Relaxed structures: Imma BaAg2(011) on Fm-3m Cu(110)

3 cells of BaAg2(011) on 9 of Cu(110), with [1-11] along [1-11]; the film is strained by −0.8% and −4.8% in the plane and +3.0% along its normal. The learned potential PET-MAD placed the film on the substrate, for up to three pairs of terminations. DFT then relaxed up to 6 Å on each side of the interface, with the rest of the substrate held and the rest of the film rigid, and the same atoms of each slab alone.

The interface (24 Ag, 12 Ba and 90 Cu atoms), relaxed in r2SCAN+rVV10:
126
Lattice="-5.0479 3.5694 0 -7.5718 -10.7081 0 0 0 36" pbc="T T F"
Cu -8.83 -8.925 6.561
Cu -11.354 -5.356 6.561
Cu -8.83 -5.356 6.561
Cu -6.306 -5.356 6.561
Cu -8.83 -1.787 6.561
Cu -6.306 -1.787 6.561
Cu -3.782 -1.787 6.561
Cu -6.306 1.783 6.561
Cu -3.782 1.783 6.561
Cu -10.092 -7.141 7.697
Cu -7.568 -7.141 7.697
Cu -10.092 -3.571 7.697
Cu -7.568 -3.571 7.697
Cu -5.044 -3.571 7.697
Cu -7.568 -0.002 7.697
Cu -5.044 -0.002 7.697
Cu -2.52 -0.002 7.697
Cu -5.044 3.568 7.697
Cu -8.829 -8.923 8.994
Cu -11.353 -5.354 8.994
Cu -8.829 -5.354 8.994
Cu -6.305 -5.354 8.994
Cu -8.829 -1.785 8.994
Cu -6.305 -1.785 8.994
Cu -3.781 -1.784 8.994
Cu -6.305 1.785 8.994
Cu -3.781 1.785 8.994
Cu -10.094 -7.139 10.229
Cu -7.57 -7.139 10.229
Cu -10.094 -3.57 10.229
Cu -7.57 -3.57 10.229
Cu -5.046 -3.57 10.229
Cu -7.57 0 10.229
Cu -5.046 0 10.229
Cu -2.523 0 10.229
Cu -5.046 3.569 10.229
Cu -8.834 -8.924 11.467
Cu -6.31 -8.923 11.467
Cu -8.834 -5.354 11.467
Cu -6.31 -5.354 11.467
Cu -3.786 -5.354 11.467
Cu -6.31 -1.785 11.467
Cu -3.786 -1.785 11.467
Cu -1.262 -1.785 11.467
Cu -3.786 1.785 11.467
Cu -7.577 -7.151 12.712
Cu -10.102 -7.146 12.733
Cu -5.049 -7.14 12.715
Cu -7.57 -3.556 12.715
Cu -5.047 -3.558 12.723
Cu -2.524 -3.565 12.739
Cu -5.046 -0.002 12.74
Cu -2.523 0.002 12.734
Cu -0.005 -0.003 12.733
Cu -6.309 -5.354 13.945
Cu -8.849 -8.921 14.004
Cu -6.319 -8.928 13.981
Cu -8.841 -5.355 13.952
Cu -3.785 -5.345 13.981
Cu -6.305 -1.77 14.002
Cu -3.779 -1.775 13.998
Cu -6.31 1.775 14.004
Cu -3.795 1.776 14.002
Cu -7.594 -7.124 15.186
Cu -5.049 -7.139 15.196
Cu -7.555 -3.576 15.185
Cu -5.028 -3.55 15.209
Cu -2.519 -0.001 15.247
Cu -0.02 0.009 15.229
Cu -10.131 -7.141 15.25
Cu -7.57 -0.009 15.26
Cu -5.046 -0.009 15.281
Cu -6.21 -5.366 16.41
Cu -8.93 -5.337 16.426
Cu -6.38 -8.865 16.528
Cu -8.772 -1.837 16.533
Cu -3.79 -1.784 16.549
Cu -3.782 1.782 16.53
Cu -8.842 -8.865 16.61
Cu -6.313 -1.792 16.599
Cu -6.313 1.754 16.556
Cu -7.569 -6.899 17.6
Cu -7.555 -3.769 17.6
Cu -5.037 -3.613 17.641
Cu -10.084 -3.584 17.739
Cu -2.507 -0.027 17.696
Cu -5.041 3.542 17.67
Cu -10.126 -7.02 17.77
Cu -2.544 -3.549 17.761
Cu -5.049 -0.013 17.811
Ag -3.435 1.787 19.232
Ag -6.041 -5.369 19.377
Ag -8.929 -5.308 19.394
Ba -7.486 -8.48 19.958
Ag -4.228 -3.206 19.964
Ba -7.534 -2.329 20.124
Ba -1.412 -1.511 20.237
Ag -4.483 -0.548 20.325
Ag -10.301 -7.036 21.127
Ag -7.36 -5.356 21.925
Ag -6.2 -0.596 22.523
Ag -7.699 -10.23 22.678
Ba -10.3 -4.5 23.345
Ba -4.445 -3.539 23.278
Ba -3.478 1.15 23.29
Ag -8.551 -7.462 23.422
Ag -7.59 -2.823 23.581
Ag -1.682 -1.655 23.674
Ba -8.068 -10.09 25.925
Ba -7.226 -5.331 25.925
Ba -6.385 -0.572 25.925
Ag -9.86 -7.242 26.042
Ag -9.019 -2.483 26.042
Ag -3.13 -1.293 26.042
Ag -10.461 -4.66 27.068
Ag -4.572 -3.471 27.068
Ag -3.73 1.289 27.068
Ag -7.841 -7.683 28.359
Ag -7 -2.924 28.359
Ag -6.159 1.835 28.359
Ag -8.484 -5.103 29.057
Ag -7.643 -0.344 29.057
Ag -1.754 0.846 29.057
Ba -11.091 -7.025 29.542
Ba -5.202 -5.835 29.542
Ba -4.361 -1.076 29.542

The strained slab of Imma BaAg2(011) alone (24 Ag and 12 Ba atoms), relaxed in r2SCAN+rVV10:
36
Lattice="-5.0479 3.5694 0 -7.5718 -10.7081 0 0 0 23.04" pbc="T T F"
Ba -7.371 -7.72 6.713
Ba -6.53 -2.961 6.713
Ba -5.689 1.799 6.713
Ag -9.139 -4.885 7.194
Ag -3.25 -3.695 7.194
Ag -2.408 1.064 7.194
Ag -10.616 -7.063 7.891
Ag -4.726 -5.873 7.891
Ag -3.885 -1.114 7.891
Ag -7.994 -10.075 9.176
Ag -7.153 -5.316 9.176
Ag -6.311 -0.557 9.176
Ag -8.596 -7.495 10.218
Ag -7.754 -2.736 10.218
Ag -1.865 -1.546 10.218
Ba -10.384 -4.654 10.326
Ba -4.495 -3.465 10.326
Ba -3.654 1.295 10.326
Ba -8.114 -10.077 12.71
Ba -7.273 -5.318 12.71
Ba -6.431 -0.559 12.71
Ag -9.907 -7.229 12.827
Ag -9.066 -2.469 12.827
Ag -3.176 -1.28 12.827
Ag -10.507 -4.647 13.853
Ag -4.618 -3.457 13.853
Ag -3.777 1.302 13.853
Ag -7.888 -7.669 15.143
Ag -7.047 -2.91 15.143
Ag -6.205 1.849 15.143
Ag -8.531 -5.09 15.841
Ag -7.689 -0.33 15.841
Ag -1.8 0.859 15.841
Ba -11.138 -7.012 16.327
Ba -5.248 -5.822 16.327
Ba -4.407 -1.063 16.327
